Relaxed structures from a DFT study of a neutral Sn atom on Ga's site in clean GaN(0001)-2×2 with Ga adatoms

They can include metastable forms and reference structures, such as a clean host or a free molecule. Learned potentials proposed many of the starting structures, and made any amorphous part.

A slab (B3F9Ga62H9N60Sn), relaxed in r2SCAN+rVV10 with the first 45 atoms held:
144
Lattice="11.0051 0 0 -5.5026 9.5307 0 0 0 27.5" pbc="T T F"
F 0.544 0.077 6
F 2.546 1.078 6
F 7.915 2.021 6
F 6.047 3.254 6
F 8.049 4.255 6
F 2.412 5.198 6
F 0.545 6.431 6
F 2.546 7.432 6
F -3.091 8.375 6
B 1.834 0 6.457
B 7.337 3.177 6.457
B 1.834 6.354 6.457
H 7.337 0 6.987
H -0.917 1.588 6.987
H 4.586 1.588 6.987
H 1.834 3.177 6.987
H -0.917 4.765 6.987
H 4.585 4.765 6.987
H -3.668 6.354 6.987
H -0.917 7.942 6.987
H 4.585 7.942 6.987
N 1.834 0 7.997
N 7.337 0 7.997
N -0.917 1.588 7.997
N 4.586 1.588 7.997
N 1.834 3.177 7.997
N 7.337 3.177 7.997
N -0.917 4.765 7.997
N 4.585 4.765 7.997
N -3.668 6.354 7.997
N 1.834 6.354 7.997
N -0.917 7.942 7.997
N 4.585 7.942 7.997
Ga 3.668 0 8.635
Ga 9.171 0 8.635
Ga 0.917 1.588 8.635
Ga 6.42 1.588 8.635
Ga -1.834 3.177 8.635
Ga 3.668 3.177 8.635
Ga 0.917 4.765 8.635
Ga 6.42 4.765 8.635
Ga -1.834 6.354 8.635
Ga 3.668 6.354 8.635
Ga -4.585 7.942 8.635
Ga 0.917 7.942 8.635
N 9.171 0 10.571
N 0.908 1.588 10.575
N 6.426 1.581 10.578
N -1.829 3.177 10.581
N 3.668 3.177 10.591
N 0.909 4.766 10.578
N 6.425 4.773 10.575
N -1.835 6.354 10.571
N 3.672 6.362 10.578
N 0.914 7.947 10.578
N 6.418 7.937 10.581
N -1.831 9.522 10.578
Ga 1.832 0 11.225
Ga 4.599 1.565 11.2
Ga 10.084 1.589 11.239
Ga 1.806 3.175 11.201
Ga 7.338 3.179 11.225
Ga -0.924 4.765 11.238
Ga 4.601 4.789 11.201
Ga -3.666 6.357 11.239
Ga 1.832 6.358 11.225
Ga -0.911 7.936 11.239
Ga 4.589 7.948 11.238
Ga 1.836 9.522 11.238
N 1.835 0.01 13.175
N 4.631 1.51 13.152
N 10.076 1.586 13.179
N 1.74 3.172 13.152
N 7.328 3.182 13.175
N -0.935 4.768 13.177
N 4.637 4.845 13.153
N -3.66 6.364 13.179
N 1.835 6.353 13.176
N -0.905 7.926 13.179
N 4.593 7.959 13.177
N 1.842 9.512 13.179
Ga 9.17 0.002 13.843
Ga 6.47 1.569 13.845
Ga 9.165 3.175 13.839
Ga 0.878 4.796 13.845
Ga -1.836 6.356 13.843
Ga 3.661 6.403 13.845
Ga -4.581 7.946 13.839
Ga -1.842 9.478 13.845
Ga 0.876 1.558 13.873
Sn 3.666 3.18 13.852
Ga 6.468 4.786 13.873
Ga 0.919 7.939 13.866
N 9.169 0.005 15.771
N 0.918 1.59 15.826
N 6.425 1.587 15.773
N 9.164 3.171 15.769
N 0.923 4.763 15.773
N 6.418 4.766 15.826
N 3.667 6.347 15.772
N -1.838 6.358 15.771
N -4.578 7.945 15.77
N 0.919 7.939 15.824
N -1.836 9.525 15.772
N 3.665 3.182 15.888
Ga -0.925 4.765 16.442
Ga 4.589 7.949 16.442
Ga 7.356 0.018 16.463
Ga 4.608 1.549 16.484
Ga 10.054 1.589 16.463
Ga 1.807 3.203 16.511
Ga 7.351 3.153 16.467
Ga 4.577 4.802 16.511
Ga 1.848 6.329 16.466
Ga -3.652 6.383 16.464
Ga -0.943 7.935 16.462
Ga -3.655 9.506 16.467
N 4.589 1.582 18.335
N -0.915 4.763 18.307
N 4.586 7.938 18.307
N 7.351 0.022 18.424
N 10.059 1.587 18.424
N 7.351 3.149 18.429
N 1.851 6.325 18.428
N -3.653 6.378 18.424
N -0.944 7.941 18.424
N -3.652 9.504 18.429
N 1.841 3.196 18.458
N 4.565 4.769 18.458
Ga 0.911 1.576 18.787
Ga 6.432 4.764 18.786
Ga 0.918 7.939 18.764
Ga 3.68 0.012 19.211
Ga 6.402 1.584 19.211
Ga 3.683 3.15 19.22
Ga -1.818 3.198 19.194
Ga 0.885 4.771 19.213
Ga -1.82 6.329 19.193
Ga 3.679 6.383 19.213
Ga 6.391 7.938 19.194
Ga 3.682 9.505 19.193
Ga 4.594 1.575 20.891
Ga -0.93 4.769 20.877
Ga 4.591 7.956 20.878

A slab (B3F9Ga62H9N60Sn), relaxed in r2SCAN+rVV10 with the first 45 atoms held:
144
Lattice="11.0051 0 0 -5.5026 9.5307 0 0 0 27.5" pbc="T T F"
F 0.544 0.077 6
F 2.546 1.078 6
F 7.915 2.021 6
F 6.047 3.254 6
F 8.049 4.255 6
F 2.412 5.198 6
F 0.545 6.431 6
F 2.546 7.432 6
F -3.091 8.375 6
B 1.834 0 6.457
B 7.337 3.177 6.457
B 1.834 6.354 6.457
H 7.337 0 6.987
H -0.917 1.588 6.987
H 4.586 1.588 6.987
H 1.834 3.177 6.987
H -0.917 4.765 6.987
H 4.585 4.765 6.987
H -3.668 6.354 6.987
H -0.917 7.942 6.987
H 4.585 7.942 6.987
N 1.834 0 7.997
N 7.337 0 7.997
N -0.917 1.588 7.997
N 4.586 1.588 7.997
N 1.834 3.177 7.997
N 7.337 3.177 7.997
N -0.917 4.765 7.997
N 4.585 4.765 7.997
N -3.668 6.354 7.997
N 1.834 6.354 7.997
N -0.917 7.942 7.997
N 4.585 7.942 7.997
Ga 3.668 0 8.635
Ga 9.171 0 8.635
Ga 0.917 1.588 8.635
Ga 6.42 1.588 8.635
Ga -1.834 3.177 8.635
Ga 3.668 3.177 8.635
Ga 0.917 4.765 8.635
Ga 6.42 4.765 8.635
Ga -1.834 6.354 8.635
Ga 3.668 6.354 8.635
Ga -4.585 7.942 8.635
Ga 0.917 7.942 8.635
N 0.914 1.594 10.595
N 6.416 1.583 10.581
N -1.833 3.183 10.578
N 3.676 3.179 10.569
N 0.912 4.767 10.578
N 6.416 4.771 10.576
N -1.834 6.353 10.573
N 3.675 6.354 10.581
N 0.914 7.948 10.576
N 6.414 7.929 10.577
N -1.82 9.529 10.578
N 3.663 9.525 10.57
Ga 4.588 1.587 11.24
Ga 10.067 1.589 11.202
Ga 1.844 3.196 11.201
Ga 7.329 3.18 11.222
Ga -0.917 4.766 11.24
Ga 4.593 4.772 11.238
Ga 7.337 6.345 11.238
Ga 1.836 6.362 11.222
Ga -0.91 7.938 11.238
Ga 4.585 7.939 11.24
Ga -3.658 9.512 11.184
Ga 1.825 9.528 11.238
N -3.626 9.457 13.143
N 4.579 1.59 13.182
N 10.003 1.587 13.153
N 7.318 3.183 13.17
N 1.878 3.251 13.152
N -0.914 4.761 13.182
N 4.599 4.778 13.179
N 7.343 6.335 13.178
N 1.839 6.373 13.17
N -0.903 7.927 13.179
N 4.588 7.949 13.182
N 1.817 9.525 13.178
Ga 6.42 1.59 13.838
Ga 3.712 3.2 13.849
Ga 9.127 3.203 13.844
Ga 0.916 4.816 13.844
Ga -1.834 6.354 13.842
Ga 3.667 6.354 13.837
Ga 6.419 7.894 13.844
Ga -1.792 9.507 13.844
Ga 3.626 9.504 13.849
Sn 0.919 1.587 13.886
Ga 6.421 4.764 13.864
Ga 0.918 7.941 13.864
N 9.168 0.007 15.776
N 6.422 1.588 15.768
N 3.663 3.182 15.775
N 9.167 3.169 15.772
N 0.925 4.763 15.772
N 6.42 4.765 15.82
N -1.836 6.355 15.771
N 3.666 6.351 15.768
N -4.578 7.944 15.773
N 0.917 7.942 15.82
N -1.84 9.524 15.772
N 0.917 1.588 15.949
Ga 4.586 1.587 16.444
Ga -0.918 4.765 16.444
Ga 4.585 7.94 16.445
Ga 7.342 0.023 16.461
Ga 10.014 1.589 16.513
Ga 1.87 3.24 16.512
Ga 7.343 3.153 16.46
Ga 4.562 4.772 16.46
Ga 1.851 6.336 16.46
Ga -3.652 6.371 16.46
Ga -0.941 7.936 16.46
Ga -3.632 9.467 16.513
N 4.582 1.587 18.309
N -0.916 4.761 18.309
N 4.587 7.944 18.309
N 7.351 0.023 18.422
N 7.351 3.152 18.423
N 4.557 4.764 18.422
N 1.847 6.328 18.423
N -3.656 6.378 18.422
N -0.945 7.942 18.422
N 10.052 1.588 18.458
N 1.851 3.207 18.457
N -3.651 9.499 18.458
Ga 0.916 1.587 18.772
Ga 6.419 4.764 18.762
Ga 0.917 7.941 18.763
Ga 3.693 0.02 19.212
Ga 6.395 1.587 19.192
Ga -1.829 3.208 19.211
Ga 3.693 3.154 19.21
Ga 0.885 4.775 19.211
Ga -1.823 6.332 19.191
Ga 3.68 6.373 19.192
Ga 6.387 7.931 19.211
Ga 3.675 9.497 19.21
Ga 4.604 1.59 20.88
Ga -0.926 4.782 20.88
Ga 4.576 7.927 20.881
